Relaxed structures: Pnma PrScO3(100) on Fd-3m Ge(110)

1 cell of PrScO3(100) on 2 of Ge(110), with [001] along [001]; the film is strained by +0.9% and −0.4% in the plane and −0.3% along its normal. The learned potential PET-MAD placed the film on the substrate, for up to three pairs of terminations. DFT then relaxed up to 6 Å on each side of the interface, with the rest of the substrate held and the rest of the film rigid, and the same atoms of each slab alone.

The interface (44 Ge, 4 H, 42 O, 14 Pr and 14 Sc atoms), relaxed in r2SCAN+rVV10:
118
Lattice="0 5.658 0 -8.0016 0 0 0 0 56" pbc="T T F"
H -7.991 1.942 6.921
H -3.99 1.942 6.921
H -6 5.136 6.917
H -1.999 5.136 6.917
Ge -7.998 2.852 8.163
Ge -3.997 2.852 8.163
Ge -5.997 4.229 8.163
Ge -1.997 4.229 8.163
Ge -5.998 0.001 10.135
Ge -1.997 0.001 10.135
Ge -7.998 1.418 10.134
Ge -3.997 1.418 10.134
Ge -8 2.829 12.137
Ge -3.999 2.829 12.137
Ge -5.999 4.246 12.136
Ge -1.998 4.246 12.136
Ge -6.001 0 14.137
Ge -2 0 14.137
Ge -4.001 1.415 14.137
Ge 0 1.415 14.137
Ge -4.001 2.829 16.138
Ge 0 2.829 16.138
Ge -6.001 4.244 16.138
Ge -2 4.244 16.138
Ge -6.001 0 18.138
Ge -2 0 18.138
Ge -4.001 1.415 18.138
Ge 0 1.415 18.138
Ge -4.001 2.829 20.139
Ge 0 2.829 20.139
Ge -6.001 4.244 20.139
Ge -2 4.244 20.139
Ge -6.001 0 22.139
Ge -2 0 22.139
Ge -4.001 1.415 22.139
Ge 0 1.415 22.139
Ge -8 2.809 24.148
Ge -3.999 2.84 24.129
Ge -6.012 4.239 24.144
Ge -1.987 4.239 24.144
Ge -5.997 0.022 26.134
Ge -2 0.023 26.133
Ge -3.999 1.43 26.118
Ge -7.999 1.456 26.198
Ge -5.904 4.123 28.043
Ge -2.091 4.123 28.043
Ge -3.998 2.514 28.297
Ge -7.999 2.718 28.319
O -5.796 5.07 29.707
O -2.191 5.07 29.707
Pr -7.993 0.396 30.502
Sc -5.942 3.358 30.938
Sc -2.041 3.357 30.936
Pr -3.992 0.559 30.99
O -7.992 3.81 31.163
O -3.991 2.929 31.28
O -6.352 1.526 31.796
O -1.629 1.527 31.799
O -5.724 4.45 32.613
O -2.258 4.449 32.612
O -3.99 1.029 33.444
Pr -7.995 3.399 33.487
Sc -1.998 0.548 33.669
Sc -5.984 0.551 33.668
O -7.99 0.037 33.898
Pr -3.992 3.411 33.904
O -6.394 2.235 34.82
O -1.592 2.228 34.825
O -5.573 5.078 35.4
O -2.398 5.055 35.395
Pr -7.988 0.602 36.257
O -4.006 2.811 36.345
Sc -5.993 3.372 36.556
Sc -1.99 3.373 36.556
O -7.98 3.928 36.768
Pr -3.997 0.484 36.852
O -6.406 1.662 37.707
O -1.581 1.687 37.711
O -5.585 4.515 38.293
O -2.411 4.493 38.296
O -3.979 1.098 39.236
Pr -7.997 3.309 39.155
Sc -5.991 0.541 39.448
Sc -1.99 0.541 39.447
Pr -3.986 3.432 39.746
O -0.005 5.639 39.659
O -6.403 2.225 40.61
O -1.572 2.251 40.604
O -5.573 5.078 41.187
O -2.398 5.055 41.183
Pr -7.988 0.602 42.044
O -4.006 2.811 42.132
Sc -5.993 3.372 42.343
Sc -1.99 3.373 42.343
Pr -3.997 0.484 42.639
O -7.98 3.928 42.556
O -6.406 1.662 43.494
O -1.581 1.687 43.498
O -5.585 4.515 44.081
O -2.411 4.493 44.083
Pr -8 3.318 44.941
O -3.997 1.078 45.125
Sc -6.014 0.513 45.263
Sc -1.983 0.512 45.262
O 0.001 5.636 45.464
Pr -3.999 3.471 45.552
O -6.394 2.258 46.366
O -1.603 2.257 46.364
O -5.606 5.004 46.98
O -2.39 5.002 46.976
Pr -7.998 0.503 47.983
O -3.999 2.979 48.026
Sc -6.095 3.202 48.088
Sc -1.902 3.201 48.086
Pr -3.997 0.643 48.322
O -7.999 3.877 48.417
O -6.115 1.418 49.028
O -1.882 1.417 49.027

The strained slab of Pnma PrScO3(100) alone (42 O, 14 Pr and 14 Sc atoms), relaxed in r2SCAN+rVV10:
70
Lattice="0 5.658 0 -8.0016 0 0 0 0 33.6" pbc="T T F"
O -5.855 5.326 7.258
O -2.12 5.325 7.257
O -3.988 2.842 7.852
Pr -7.988 0.421 7.991
Sc -5.88 3.548 8.17
Sc -2.095 3.547 8.169
Pr -3.987 0.582 8.343
O -7.989 3.763 8.251
O -6.398 1.758 9.298
O -1.577 1.756 9.3
O -5.572 4.494 9.901
O -2.403 4.492 9.9
Pr -7.991 3.254 10.68
O -3.987 1.132 10.798
Sc -5.977 0.575 10.999
Sc -1.997 0.571 11
O -7.987 5.634 11.104
Pr -3.989 3.443 11.337
O -6.429 2.22 12.192
O -1.55 2.212 12.197
O -5.57 5.082 12.744
O -2.395 5.058 12.74
Pr -7.985 0.605 13.601
O -4.003 2.814 13.69
Sc -5.99 3.376 13.901
Sc -1.987 3.376 13.9
O -7.977 3.932 14.113
Pr -3.994 0.488 14.196
O -6.403 1.665 15.052
O -1.579 1.69 15.055
O -5.582 4.519 15.638
O -2.408 4.497 15.641
Pr -7.994 3.312 16.5
O -3.976 1.101 16.581
Sc -5.988 0.545 16.793
Sc -1.987 0.544 16.791
O -0.002 5.642 17.004
Pr -3.983 3.436 17.09
O -1.569 2.254 17.949
O -6.4 2.229 17.954
O -5.57 5.082 18.531
O -2.395 5.058 18.527
Pr -7.985 0.605 19.389
O -4.003 2.814 19.477
Sc -5.99 3.376 19.688
Sc -1.987 3.376 19.687
O -7.977 3.932 19.9
Pr -3.994 0.488 19.984
O -6.403 1.665 20.839
O -1.579 1.69 20.843
O -5.582 4.519 21.425
O -2.408 4.497 21.428
Pr -7.997 3.322 22.286
O -3.994 1.081 22.469
Sc -6.011 0.517 22.608
Sc -1.98 0.516 22.606
O -7.998 5.639 22.809
Pr -3.996 3.474 22.897
O -6.391 2.261 23.71
O -1.6 2.26 23.709
O -5.603 5.007 24.324
O -2.388 5.006 24.321
Pr -7.995 0.507 25.327
O -3.996 2.982 25.37
Sc -6.092 3.206 25.433
Sc -1.899 3.204 25.431
Pr -3.994 0.646 25.667
O -7.996 3.881 25.762
O -6.112 1.421 26.373
O -1.879 1.42 26.371
